Relaxed structures from a DFT study of interstitial H in amorphous Ga-Zn oxide (Ga:Zn = 1:5)

They can include metastable forms and reference structures, such as a clean host or a free molecule. Learned potentials proposed many of the starting structures, and made any amorphous part.

A periodic cell (Ga12O78Zn60), relaxed in r2SCAN:
150
Lattice="12.244 0 0 0 12.244 0 0 0 12.244" pbc="T T T"
Zn 10.974 1.544 0.011
O 2.757 9.787 0.007
O 5.026 12.081 0.215
Ga 0.97 3.52 0.262
Ga 3.801 8.288 0.312
O 10.227 9.966 0.337
Zn 5.768 10.272 0.341
Zn 7.689 2.365 0.369
O 0.88 5.314 0.637
Ga 8.715 8.992 0.648
O 12.095 0.211 0.959
O 9.518 2.451 0.977
Zn 5.839 4.341 1.135
Zn 2.75 5.766 1.115
Zn 11.491 6.273 1.271
O 9.704 5.599 1.478
O 5.157 8.878 1.581
O 0.357 9.72 1.742
O 3.093 1.31 1.789
O 0.56 2.747 1.847
O 4.065 4.608 1.784
Zn 5.217 0.758 1.95
O 6.318 2.46 1.949
O 2.727 7.614 1.87
Zn 2.218 9.885 1.87
O 9.224 12.006 1.94
Ga 1.161 0.994 1.959
Zn 11.034 11.011 1.957
O 6.459 5.953 2.436
O 8.102 9.029 2.423
Ga 9.466 1.507 2.527
Zn 6.527 7.87 2.631
Zn 3.437 2.992 2.802
Zn 8.398 5.647 2.836
O 5.987 11.499 2.921
O 12.144 6.848 3.038
Zn 7.923 11.026 2.99
Zn 11.947 8.794 3.301
Zn 4.913 9.889 3.27
Zn 4.883 5.377 3.459
Zn 1.877 7.109 3.507
O 3.105 10.464 3.482
O 1.045 0.303 3.638
O 10.792 2.009 3.701
Zn 0.11 3.387 3.676
O 10.55 9.979 3.721
O 8.16 1.651 3.854
Ga 6.734 2.874 3.9
O 2.011 3.726 3.946
O 4.978 3.51 4.129
Zn 9.172 8.782 4.226
O 7.918 4.32 4.295
Zn 10.8 6.35 4.347
Zn 2.73 0.049 4.404
O 8.898 6.854 4.372
O 5.95 8.625 4.454
O 3.445 6.238 4.551
O 4.367 0.935 4.659
O 11.134 4.502 4.749
Zn 11.89 0.812 4.798
Zn 9.593 3.314 4.751
O 1.082 8.46 4.8
Zn 5.948 12.041 4.859
O 7.822 11.345 4.963
Zn 2.439 9.773 5.16
Ga 2.638 4.729 5.296
Zn 8.913 0.616 5.48
Zn 7.68 5.767 5.632
Zn 4.782 7.498 5.563
O 6.49 2.326 5.927
Zn 6.987 9.699 5.856
Ga 4.643 2.217 5.967
O 10.717 -0.001 6.112
O 0.302 2.176 6.099
O 2.108 11.425 6.222
O 11.255 6.903 6.282
O 3.581 8.774 6.332
O 8.806 9.09 6.3
O 9.31 2.389 6.446
Ga 0.221 8.267 6.398
O 3.623 3.675 6.528
O 5.872 6.171 6.535
O 5.572 10.909 6.507
Zn 11.64 4.82 6.599
O 1.367 5.03 6.634
Zn 9.971 10.595 6.812
Zn 1.676 2.906 7.103
O 11.826 9.846 7.132
Zn 0.384 11.729 7.07
Zn 9.644 7.543 7.208
Ga 7.684 2.477 7.342
Zn 3.749 11.277 7.259
Zn 11.049 1.946 7.389
O 8.494 6.026 7.412
O 4.41 1.002 7.497
Zn 4.64 5.083 7.609
Zn 6.153 12.191 7.847
O 7.825 0.781 8.017
O 1.165 7.942 8.019
Ga 2.995 8.473 8.015
O 10.94 3.903 8.152
Zn 1.702 6.013 8.245
Zn 6.854 6.775 8.23
O 3.569 6.774 8.427
O 12.044 0.585 8.581
O 7.488 3.636 8.71
Zn 9.128 4.682 8.722
O 9.607 10.967 8.796
O 2.097 2.593 8.884
O 3.406 10.022 8.919
O 6.92 8.643 8.958
Zn 11.916 9.011 8.995
O 10.174 8.137 9.056
Zn 8.592 9.448 9.08
Zn 3.727 1.532 9.216
O 4.402 4.422 9.388
Zn 8.73 0.428 9.63
Zn 5.311 9.702 9.602
O 5.843 11.514 9.618
Zn 11.261 11.499 9.848
Zn 0.916 1.444 9.948
O 1.083 5.258 9.875
Zn 11.603 4.248 9.966
O 6.337 6.112 9.982
Zn 2.674 3.997 10.11
Zn 6.163 3.906 10.164
Zn 4.422 6.319 10.193
O 0.355 10.159 10.375
O 2.498 0.414 10.55
O 9.903 5.185 10.478
O 5.005 2.03 10.631
Zn 2.325 10.734 10.626
Zn 10.191 7.124 10.706
O 10.16 0.358 10.941
Zn 6.885 7.732 10.905
Ga 5.921 0.473 10.973
O 12.134 2.753 11.152
O 5.178 8.636 11.224
Zn 1.173 6.577 11.299
O 7.65 0.888 11.356
O 3.151 6.748 11.589
O 11.783 7.449 11.803
O 8.534 7.454 11.844
O 2.641 3.237 11.86
Zn 3.429 1.43 12.012
O 7.104 4.144 11.955
O 7.594 10.201 12.019
Zn 8.756 5.209 12.103
Zn 12.065 9.384 12.142
Zn 8.921 11.668 12.192

A periodic cell (Ga12HO78Zn60, charge -1), relaxed in r2SCAN:
151
Lattice="12.244 0 0 0 12.244 0 0 0 12.244" pbc="T T T"
O 2.662 9.76 0.055
O 7.673 10.126 0.112
O 10.277 10.065 0.124
Ga 0.985 3.56 0.215
O 5.019 12.018 0.248
Ga 3.793 8.32 0.339
Zn 7.666 2.356 0.413
Zn 5.817 10.239 0.455
O 0.884 5.346 0.58
O 0.078 0.382 0.72
Ga 8.957 8.915 0.842
O 9.503 2.366 0.991
Zn 2.725 5.802 1.124
Zn 5.831 4.369 1.153
Zn 11.443 6.191 1.231
O 9.709 5.379 1.485
Zn 11.23 11.237 1.498
H 10.211 8.002 1.71
O 5.131 8.84 1.668
O 0.256 9.777 1.71
O 3.155 1.385 1.779
O 0.595 2.829 1.834
O 4.063 4.67 1.81
Ga 1.252 1.097 1.93
O 2.653 7.649 1.882
Zn 5.179 0.749 1.961
O 6.296 2.459 1.955
Zn 2.14 9.779 1.961
O 9.449 11.917 2.066
O 6.491 5.967 2.455
Ga 9.507 1.472 2.561
O 8.144 9.086 2.638
Zn 6.557 7.893 2.701
Zn 11.464 8.537 2.711
Zn 3.475 3.042 2.843
Zn 8.416 5.581 2.842
O 5.969 11.501 2.937
O 12.161 6.688 3.037
Zn 7.909 11.058 2.977
Zn 4.884 9.883 3.331
Zn 4.919 5.408 3.494
Zn 1.81 7.146 3.53
O 3.064 10.416 3.541
O 1.042 0.316 3.554
Zn 0.109 3.532 3.595
O 10.815 2.093 3.693
O 8.137 1.56 3.815
Ga 6.741 2.833 3.895
O 2.017 3.719 3.991
O 5.008 3.523 4.135
O 7.931 4.246 4.318
Zn 10.778 6.349 4.37
O 8.848 6.742 4.416
Zn 8.985 8.699 4.426
O 10.847 9.167 4.413
Zn 2.689 12.241 4.436
O 5.925 8.622 4.519
O 3.5 6.242 4.593
Zn 11.891 0.84 4.735
O 4.332 0.933 4.655
Zn 9.634 3.341 4.789
O 11.184 4.504 4.822
Zn 5.953 12.06 4.868
O 1.296 8.254 4.994
O 7.829 11.301 4.966
Ga 2.659 4.755 5.315
Zn 2.451 9.696 5.268
Zn 8.895 0.603 5.465
Zn 7.654 5.716 5.666
Zn 4.75 7.509 5.663
Ga 11.964 8.617 5.785
O 6.491 2.259 5.917
Zn 6.938 9.713 5.917
Ga 4.632 2.183 5.986
O 10.675 12.194 5.972
O 0.41 1.858 6.245
O 2.124 11.416 6.229
O 11.232 6.962 6.31
O 9.318 2.377 6.453
O 3.641 3.663 6.531
O 3.705 8.885 6.504
O 8.723 9.095 6.465
O 5.591 10.973 6.523
O 5.892 6.155 6.567
O 1.381 4.962 6.672
Zn 11.646 5.002 6.658
Zn 9.962 10.64 6.872
Zn 0.403 11.893 7.037
Zn 1.684 2.925 7.098
O 11.847 9.915 7.102
Ga 7.681 2.472 7.336
Zn 9.645 7.513 7.288
Zn 3.761 11.195 7.268
Zn 11.052 1.994 7.42
O 4.412 0.993 7.524
O 8.478 6.009 7.453
Zn 4.629 5.077 7.619
Zn 6.135 12.215 7.904
O 7.817 0.796 8.037
O 10.949 3.938 8.128
Ga 2.967 8.479 8.123
Zn 1.667 6.092 8.204
Zn 6.839 6.762 8.285
O 3.634 6.747 8.396
O 1.252 7.947 8.439
O 11.96 0.602 8.624
O 7.484 3.624 8.714
Zn 9.122 4.672 8.739
O 9.562 10.994 8.816
O 2.087 2.571 8.888
Zn 11.975 9 8.878
O 6.91 8.619 9.031
Zn 8.577 9.442 9.035
O 3.452 10.057 9.002
O 10.176 8.186 9.078
Zn 3.708 1.517 9.228
O 4.431 4.391 9.403
Zn 5.316 9.695 9.643
Zn 8.696 0.434 9.655
O 6.006 11.464 9.67
O 1.113 5.239 9.847
Zn 11.619 4.306 9.941
Zn 11.22 11.475 9.871
Zn 0.901 1.421 9.95
Zn 2.672 4.001 10.071
O 6.344 6.125 10.063
Zn 6.176 3.911 10.185
Zn 4.418 6.3 10.191
O 0.364 10.204 10.322
O 9.904 5.206 10.47
O 2.504 0.423 10.565
O 5.007 1.98 10.652
Zn 10.184 7.163 10.706
Zn 2.315 10.738 10.652
Ga 5.912 0.425 11.02
O 10.134 0.386 10.951
Zn 6.909 7.759 10.996
O 12.138 2.807 11.118
Zn 1.205 6.615 11.216
O 5.213 8.701 11.316
O 7.635 0.846 11.437
O 3.177 6.775 11.599
O 2.662 3.27 11.845
O 11.805 7.433 11.771
O 8.564 7.444 11.912
Zn 3.437 1.47 11.995
O 7.094 4.126 11.973
Zn 12.114 9.345 12.019
Zn 8.731 5.24 12.088
Zn 10.956 1.637 12.175
Zn 8.9 11.626 12.183

A periodic cell (Ga12HO78Zn60, charge -1), relaxed in HSE06:
151
Lattice="12.244 0 0 0 12.244 0 0 0 12.244" pbc="T T T"
O 2.674 9.759 0.052
O 7.675 10.123 0.116
O 10.273 10.066 0.142
Ga 0.973 3.562 0.215
Ga 3.792 8.318 0.338
O 5.031 12.01 0.259
Zn 7.663 2.359 0.403
Zn 5.819 10.229 0.451
O 0.882 5.344 0.582
O 0.073 0.399 0.735
Ga 8.955 8.916 0.842
O 9.494 2.358 0.992
Zn 2.731 5.8 1.111
Zn 5.843 4.359 1.169
Zn 11.437 6.2 1.234
O 9.703 5.377 1.486
Zn 11.233 11.246 1.495
H 10.216 7.994 1.713
O 5.129 8.838 1.665
O 0.258 9.784 1.707
O 3.15 1.387 1.776
O 0.596 2.839 1.835
O 4.064 4.665 1.803
Ga 1.25 1.111 1.936
O 2.663 7.642 1.882
Zn 2.143 9.778 1.95
Zn 5.181 0.743 1.963
O 6.304 2.458 1.961
O 9.444 11.924 2.071
O 6.49 5.968 2.46
Ga 9.5 1.475 2.561
O 8.148 9.078 2.635
Zn 6.55 7.896 2.703
Zn 11.483 8.546 2.721
Zn 3.473 3.045 2.842
Zn 8.412 5.58 2.849
O 12.163 6.69 3.036
Zn 7.909 11.05 2.984
O 5.971 11.503 2.952
Zn 4.883 9.887 3.322
Zn 4.91 5.399 3.484
Zn 1.813 7.146 3.529
O 3.064 10.415 3.536
O 1.044 0.333 3.556
Zn 0.107 3.543 3.59
O 10.806 2.095 3.69
O 8.137 1.57 3.818
Ga 6.741 2.838 3.9
O 2.016 3.72 3.996
O 5.012 3.522 4.129
O 7.93 4.244 4.328
Zn 10.788 6.35 4.376
O 8.854 6.733 4.417
Zn 8.991 8.684 4.423
O 10.848 9.15 4.42
Zn 2.687 12.234 4.437
O 5.924 8.624 4.519
O 3.5 6.231 4.598
O 4.327 0.937 4.664
Zn 11.892 0.858 4.733
Zn 9.631 3.335 4.793
O 11.179 4.502 4.82
Zn 5.961 12.072 4.874
O 1.289 8.27 4.976
O 7.838 11.303 4.967
Ga 2.669 4.744 5.316
Zn 2.451 9.698 5.262
Zn 8.909 0.605 5.453
Zn 7.657 5.719 5.672
Zn 4.75 7.508 5.659
Ga 11.97 8.614 5.788
O 6.486 2.255 5.922
Zn 6.937 9.724 5.91
Ga 4.633 2.168 5.999
O 10.683 12.187 5.963
O 2.123 11.412 6.229
O 0.417 1.848 6.257
O 11.244 6.961 6.31
O 9.315 2.37 6.458
O 3.652 3.657 6.527
O 3.705 8.886 6.496
O 8.72 9.092 6.461
O 5.597 10.982 6.525
Zn 11.662 4.997 6.647
O 5.891 6.161 6.574
O 1.396 4.954 6.674
Zn 9.965 10.635 6.868
Zn 0.397 11.895 7.035
Zn 1.69 2.925 7.105
O 11.843 9.911 7.098
Ga 7.681 2.465 7.335
Zn 9.655 7.515 7.279
Zn 3.763 11.188 7.26
Zn 11.056 1.992 7.42
O 4.406 0.987 7.53
O 8.482 6.02 7.453
Zn 4.628 5.074 7.622
Zn 6.13 12.216 7.916
O 7.805 0.806 8.054
O 10.956 3.939 8.121
Ga 2.966 8.481 8.108
Zn 1.675 6.095 8.206
Zn 6.845 6.778 8.278
O 3.632 6.755 8.391
O 1.253 7.949 8.393
O 11.961 0.602 8.631
O 7.49 3.632 8.696
Zn 9.132 4.673 8.725
O 9.552 10.998 8.808
O 2.094 2.569 8.892
Zn 11.984 8.995 8.871
O 6.916 8.626 9.036
Zn 8.594 9.43 9.036
O 3.452 10.043 8.996
O 10.181 8.182 9.075
Zn 3.701 1.497 9.236
O 4.434 4.406 9.414
Zn 8.679 0.422 9.669
Zn 5.316 9.697 9.65
O 5.987 11.469 9.679
O 1.117 5.24 9.842
Zn 11.62 4.307 9.934
Zn 11.204 11.479 9.864
Zn 0.903 1.428 9.95
Zn 2.677 3.993 10.077
O 6.345 6.134 10.053
Zn 6.199 3.961 10.171
Zn 4.418 6.318 10.182
O 0.346 10.198 10.321
O 9.905 5.208 10.462
O 2.49 0.414 10.569
Zn 2.299 10.729 10.649
O 4.982 1.964 10.664
Zn 10.183 7.161 10.705
Ga 5.9 0.425 11.029
O 10.123 0.377 10.962
Zn 6.912 7.762 10.989
O 12.13 2.813 11.12
Zn 1.204 6.597 11.225
O 5.213 8.692 11.318
O 7.622 0.843 11.437
O 3.179 6.778 11.599
O 2.643 3.268 11.847
O 11.807 7.43 11.764
O 8.567 7.453 11.909
Zn 3.426 1.472 11.993
O 7.095 4.131 11.971
Zn 12.093 9.34 12.021
Zn 8.742 5.236 12.085
Zn 10.949 1.637 12.17
Zn 8.893 11.63 12.204

A periodic cell (Ga12HO78Zn60, charge +1), relaxed in r2SCAN:
151
Lattice="12.244 0 0 0 12.244 0 0 0 12.244" pbc="T T T"
O 2.691 9.776 0.025
Zn 10.927 1.673 0.1
O 10.269 9.971 0.15
O 4.996 12.126 0.178
Ga 0.988 3.536 0.284
Ga 3.796 8.311 0.33
Zn 7.685 2.406 0.389
Zn 5.675 10.302 0.353
O 7.607 10.404 0.372
O 0.914 5.324 0.647
Ga 8.81 8.953 0.583
O 0.068 0.339 0.748
Zn 2.766 5.804 1.137
O 9.413 2.285 1.193
Zn 5.845 4.359 1.203
Zn 11.493 6.234 1.302
O 9.683 5.61 1.462
Zn 11.185 11.211 1.503
O 5.153 8.856 1.625
O 3.107 1.356 1.811
O 4.053 4.631 1.826
O 0.276 9.807 1.761
Zn 5.183 0.767 1.94
O 0.476 2.774 1.859
O 2.684 7.663 1.879
Zn 2.198 9.877 1.898
Ga 1.204 1.059 1.989
O 6.334 2.436 2.006
O 9.426 11.877 2.068
O 8.306 8.695 2.35
O 6.482 5.9 2.486
Zn 7.807 10.773 2.482
Zn 6.543 7.823 2.588
Ga 9.308 1.344 2.762
Zn 3.467 3.009 2.863
Zn 8.437 5.624 2.874
O 5.992 11.458 2.855
O 12.175 6.802 3.046
Zn 12.035 8.794 3.244
Zn 4.892 9.854 3.319
Zn 4.891 5.396 3.509
Zn 1.892 7.074 3.536
O 3.106 10.519 3.469
Zn 0.061 3.489 3.606
O 0.984 0.36 3.656
O 10.625 2.053 3.83
Ga 6.699 2.846 3.941
O 1.981 3.649 3.997
O 7.83 1.268 4.07
O 4.978 3.534 4.156
Zn 9.042 8.661 4.236
O 7.968 4.193 4.272
Zn 2.717 0.102 4.407
Zn 10.838 6.469 4.445
O 5.962 8.571 4.435
O 8.215 10.517 4.435
O 8.851 6.73 4.498
O 4.415 0.96 4.645
O 3.439 6.215 4.611
O 10.87 8.953 4.706
H 9.034 11 4.718
Zn 6.122 12.146 4.653
Zn 11.714 0.717 4.796
O 11.239 4.564 4.811
O 1.237 8.446 4.8
Zn 9.676 3.461 4.868
Zn 2.485 9.793 5.178
Ga 2.629 4.685 5.315
Zn 4.777 7.498 5.597
O 10.225 11.945 5.57
Zn 7.633 5.669 5.667
Zn 8.791 0.879 5.81
Zn 7.021 9.575 5.852
Ga 4.659 2.168 6.029
O 6.473 2.542 6.076
Ga 12.167 8.546 6.114
O 2.252 11.469 6.215
O 0.313 1.677 6.33
O 5.891 11.103 6.293
O 11.293 6.904 6.42
O 3.808 8.987 6.384
O 3.583 3.593 6.54
O 5.847 6.125 6.538
O 9.365 2.611 6.601
O 1.368 4.903 6.684
Zn 11.638 4.971 6.696
O 8.676 9.138 6.782
Zn 10.039 10.648 6.966
Zn 1.618 2.876 7.08
Zn 3.961 11.188 7.107
O 11.929 10.107 7.155
Zn 0.638 11.977 7.179
Zn 9.633 7.468 7.25
O 4.48 0.934 7.53
Ga 7.676 2.619 7.462
O 8.449 5.958 7.47
Zn 11.09 2.093 7.617
Zn 4.566 5.06 7.578
O 7.954 0.807 7.833
O 1.163 8.05 7.844
Zn 6.237 12.224 7.861
Ga 2.965 8.535 7.953
O 11.003 3.98 8.231
Zn 1.601 6.146 8.164
Zn 6.801 6.753 8.244
O 3.531 6.809 8.349
O 11.937 0.585 8.695
Zn 9.143 4.71 8.821
O 2.016 2.531 8.881
Zn 12.015 9.039 8.886
Zn 8.554 9.398 8.872
O 3.45 10.053 8.912
O 9.558 11.001 8.905
O 7.572 3.566 8.964
O 10.254 8.184 9.037
O 6.842 8.603 8.997
Zn 3.652 1.478 9.189
O 4.343 4.409 9.358
Zn 8.724 0.435 9.615
Zn 5.299 9.726 9.575
O 6.062 11.49 9.622
O 1.111 5.328 9.836
Zn 11.638 4.347 10.045
O 6.248 6.091 10.003
Zn 11.214 11.451 9.963
Zn 0.856 1.435 10.051
Zn 2.606 3.973 10.052
Zn 4.323 6.291 10.124
Zn 6.084 3.913 10.221
O 0.38 10.147 10.363
O 2.486 0.407 10.547
O 9.925 5.243 10.533
O 4.976 2.028 10.574
Zn 2.326 10.731 10.611
Zn 10.238 7.186 10.659
Ga 5.919 0.504 10.941
Zn 6.801 7.715 10.88
O 10.164 0.434 11.014
O 12.096 2.819 11.2
O 7.645 0.95 11.319
Zn 1.2 6.582 11.31
O 5.209 8.785 11.296
O 3.179 6.784 11.597
O 8.513 7.516 11.719
O 2.627 3.224 11.83
O 11.794 7.413 11.845
Zn 3.418 1.429 11.995
O 7.083 4.169 12
Zn 8.704 5.298 12.092
Zn 12.137 9.307 12.084
Zn 8.91 11.793 12.207

A periodic cell (Ga12HO78Zn60, charge +1), relaxed in HSE06:
151
Lattice="12.244 0 0 0 12.244 0 0 0 12.244" pbc="T T T"
O 2.709 9.78 0.028
Zn 10.924 1.673 0.09
O 10.261 9.975 0.167
O 5.003 12.127 0.181
Ga 0.983 3.537 0.281
Ga 3.798 8.312 0.329
Zn 7.682 2.406 0.384
Zn 5.675 10.298 0.356
O 7.604 10.408 0.384
O 0.918 5.321 0.642
Ga 8.802 8.963 0.589
O 0.065 0.355 0.761
Zn 2.777 5.802 1.118
O 9.406 2.277 1.19
Zn 5.858 4.352 1.218
Zn 11.495 6.23 1.3
O 9.684 5.602 1.463
Zn 11.19 11.219 1.505
O 5.15 8.852 1.624
O 3.101 1.358 1.808
O 4.054 4.626 1.821
O 0.273 9.809 1.762
Zn 5.186 0.763 1.938
O 0.484 2.788 1.86
O 2.694 7.655 1.877
Zn 2.195 9.871 1.892
Ga 1.202 1.075 1.993
O 6.337 2.435 2.01
O 9.425 11.885 2.073
O 8.3 8.697 2.35
O 6.48 5.901 2.491
Zn 7.81 10.777 2.494
Zn 6.539 7.825 2.595
Ga 9.304 1.349 2.76
Zn 3.463 3.012 2.863
Zn 8.435 5.624 2.878
O 5.991 11.458 2.867
O 12.18 6.796 3.044
Zn 12.047 8.781 3.24
Zn 4.891 9.851 3.311
Zn 4.884 5.383 3.502
Zn 1.899 7.077 3.536
O 3.103 10.509 3.471
Zn 0.065 3.5 3.606
O 0.977 0.371 3.651
O 10.617 2.056 3.825
Ga 6.702 2.848 3.943
O 1.983 3.649 4.008
O 7.832 1.277 4.064
O 4.985 3.529 4.156
Zn 9.046 8.661 4.229
O 7.965 4.191 4.279
Zn 2.704 0.087 4.407
O 5.958 8.57 4.439
O 8.225 10.514 4.442
Zn 10.846 6.477 4.452
O 8.856 6.729 4.494
O 4.395 0.968 4.649
O 3.439 6.206 4.613
O 10.874 8.933 4.698
H 9.038 10.996 4.728
Zn 6.09 12.155 4.659
Zn 11.707 0.728 4.793
O 11.233 4.566 4.81
O 1.237 8.445 4.8
Zn 9.675 3.459 4.868
Zn 2.49 9.785 5.181
Ga 2.636 4.681 5.318
Zn 4.776 7.495 5.601
O 10.223 11.942 5.569
Zn 7.638 5.68 5.67
Zn 8.794 0.88 5.799
Zn 7.019 9.591 5.849
Ga 4.657 2.166 6.029
O 6.471 2.521 6.076
Ga 12.166 8.547 6.105
O 2.249 11.46 6.215
O 0.316 1.669 6.336
O 5.884 11.109 6.297
O 11.306 6.908 6.426
O 3.805 8.98 6.386
O 3.592 3.595 6.536
O 5.85 6.128 6.545
O 9.361 2.605 6.599
O 1.377 4.898 6.684
Zn 11.648 4.972 6.687
O 8.675 9.134 6.78
Zn 10.039 10.642 6.964
Zn 1.621 2.877 7.082
O 11.928 10.098 7.148
Zn 3.952 11.189 7.115
Zn 9.643 7.469 7.25
Zn 0.634 11.972 7.182
O 4.473 0.934 7.527
Ga 7.676 2.609 7.456
O 8.455 5.965 7.469
Zn 11.093 2.088 7.614
Zn 4.567 5.059 7.583
O 7.952 0.809 7.835
O 1.172 8.055 7.847
Zn 6.233 12.235 7.86
Ga 2.968 8.535 7.952
O 11.007 3.976 8.221
Zn 1.608 6.153 8.16
Zn 6.808 6.76 8.243
O 3.533 6.813 8.344
O 11.942 0.587 8.702
Zn 9.146 4.705 8.81
O 2.024 2.53 8.878
O 7.568 3.57 8.943
Zn 12.019 9.036 8.88
Zn 8.569 9.387 8.865
O 3.456 10.045 8.91
O 9.554 11.002 8.902
O 10.258 8.182 9.038
O 6.848 8.607 9
Zn 3.654 1.474 9.194
O 4.344 4.419 9.368
Zn 8.712 0.422 9.621
Zn 5.306 9.73 9.583
O 6.049 11.502 9.62
O 1.111 5.331 9.829
Zn 0.865 1.443 10.049
Zn 11.637 4.349 10.035
O 6.249 6.097 9.999
Zn 11.203 11.456 9.958
Zn 2.606 3.97 10.052
Zn 4.325 6.301 10.116
Zn 6.094 3.927 10.214
O 0.369 10.144 10.365
O 2.484 0.403 10.548
O 9.924 5.246 10.522
O 4.972 2.021 10.576
Zn 2.314 10.728 10.615
Zn 10.231 7.188 10.665
Ga 5.913 0.504 10.944
Zn 6.805 7.716 10.873
O 10.154 0.429 11.019
O 12.094 2.826 11.199
O 7.636 0.945 11.32
Zn 1.2 6.572 11.309
O 5.214 8.784 11.3
O 3.183 6.791 11.595
O 8.513 7.533 11.724
O 2.614 3.218 11.826
O 11.795 7.412 11.841
Zn 3.414 1.429 11.992
O 7.085 4.17 12.001
Zn 8.716 5.289 12.09
Zn 12.114 9.304 12.086
Zn 8.905 11.8 12.225

A periodic cell (Ga12HO78Zn60, charge +1), relaxed in r2SCAN:
151
Lattice="12.244 0 0 0 12.244 0 0 0 12.244" pbc="T T T"
O 2.522 9.649 0.001
Zn 10.974 1.677 0.077
O 10.395 9.888 0.098
Zn 8.707 11.956 0.136
Ga 0.961 3.512 0.233
O 4.974 12.057 0.21
Ga 3.776 8.284 0.291
Zn 5.764 10.257 0.345
Zn 7.648 2.479 0.416
Ga 8.8 9.035 0.536
O 0.888 5.291 0.643
O 0.079 0.308 0.723
O 9.432 2.31 1.103
Zn 5.798 4.399 1.113
Zn 2.724 5.794 1.142
Zn 11.47 6.214 1.285
O 9.671 5.553 1.411
Zn 11.19 11.173 1.448
O 5.143 8.837 1.573
O 3.104 1.345 1.795
O 0.439 2.744 1.803
O 4.043 4.641 1.8
O 0.297 9.814 1.834
Zn 5.237 0.73 1.939
O 2.675 7.654 1.883
Zn 2.228 9.816 1.938
Ga 1.209 1.046 1.963
O 6.274 2.472 1.951
O 9.431 11.856 2.078
O 8.277 8.878 2.318
O 6.48 5.932 2.424
Zn 6.614 7.861 2.529
Ga 9.414 1.398 2.666
Zn 3.488 3.004 2.817
Zn 8.4 5.517 2.779
Zn 7.944 10.748 2.876
O 6.054 11.429 2.859
O 12.145 6.836 3.017
Zn 11.984 8.82 3.292
Zn 4.928 9.832 3.256
Zn 4.905 5.402 3.462
Zn 1.86 7.077 3.537
O 3.15 10.492 3.468
O 1.026 0.308 3.617
Zn 0.046 3.51 3.556
O 10.738 2.031 3.776
O 7.991 1.467 3.867
Ga 6.7 2.84 3.893
O 1.97 3.652 3.927
O 4.989 3.545 4.139
H 8.694 7.668 4.139
Zn 2.768 0.083 4.347
O 7.944 4.239 4.278
Zn 10.829 6.545 4.433
O 8.819 6.736 4.381
O 5.957 8.54 4.391
O 4.458 0.929 4.613
O 3.427 6.195 4.558
O 11.152 4.585 4.733
Zn 11.821 0.753 4.787
Zn 9.647 3.379 4.822
O 1.216 8.453 4.803
O 10.85 8.902 4.776
O 7.964 11.086 4.839
Zn 6.024 11.958 4.757
Zn 2.512 9.77 5.169
Ga 2.646 4.654 5.259
Zn 9.648 10.182 5.399
Zn 8.75 0.631 5.511
Zn 4.75 7.464 5.537
Zn 7.56 5.622 5.653
Zn 6.935 9.529 5.83
O 10.455 11.978 5.818
Ga 4.681 2.125 6.019
O 6.522 2.353 5.987
Ga 12.203 8.542 6.184
O 2.303 11.473 6.173
O 0.406 1.739 6.281
O 11.297 6.885 6.396
O 3.752 8.88 6.364
O 5.727 10.965 6.444
O 9.351 2.379 6.46
O 3.604 3.576 6.501
O 5.81 6.109 6.511
O 1.37 4.892 6.623
Zn 11.632 4.951 6.61
O 8.6 9.077 6.715
Zn 1.681 2.912 7.085
Zn 0.8 12.085 7.146
Zn 9.641 7.471 7.211
O 11.995 10.121 7.216
Zn 3.91 11.168 7.212
Ga 7.726 2.462 7.395
O 8.426 5.978 7.386
O 4.475 0.948 7.534
Zn 11.082 2.109 7.473
Zn 4.548 5.052 7.575
Zn 10.554 11.43 7.699
O 1.135 7.999 7.841
Ga 2.944 8.476 7.947
Zn 6.242 12.183 7.875
O 7.962 0.73 7.995
O 10.935 3.966 8.129
Zn 1.58 6.097 8.138
Zn 6.78 6.776 8.192
O 3.501 6.758 8.368
O 11.829 0.553 8.55
Zn 9.084 4.718 8.744
Zn 8.529 9.409 8.716
O 7.525 3.559 8.802
O 1.968 2.459 8.879
Zn 12.019 9.037 8.907
O 3.385 10.007 8.908
O 10.244 8.185 8.993
O 6.816 8.609 8.953
Zn 3.63 1.441 9.196
O 9.503 10.944 9.196
O 4.333 4.375 9.346
Zn 5.267 9.703 9.565
O 5.91 11.496 9.632
Zn 8.704 0.471 9.757
O 1.081 5.252 9.79
Zn 0.754 1.319 9.98
Zn 2.596 3.91 10.031
Zn 11.581 4.309 9.96
O 6.258 6.089 9.954
Zn 6.101 3.897 10.148
Zn 4.334 6.26 10.132
O 9.894 5.257 10.443
O 0.354 10.065 10.432
O 2.423 0.372 10.54
O 4.912 2.004 10.603
Zn 10.235 7.213 10.634
Zn 2.278 10.703 10.602
Zn 10.89 10.969 10.639
Zn 6.823 7.731 10.833
Ga 5.852 0.479 10.967
O 10.103 0.395 11.148
O 12.084 2.795 11.124
Zn 1.19 6.492 11.265
O 5.165 8.734 11.258
O 7.554 1.016 11.366
O 3.159 6.732 11.59
O 8.518 7.523 11.725
O 2.614 3.218 11.823
O 11.804 7.354 11.82
O 7.064 4.207 11.94
Zn 3.378 1.414 11.991
Zn 8.686 5.352 12.016
Zn 0.169 9.149 12.204
O 7.637 10.375 12.24
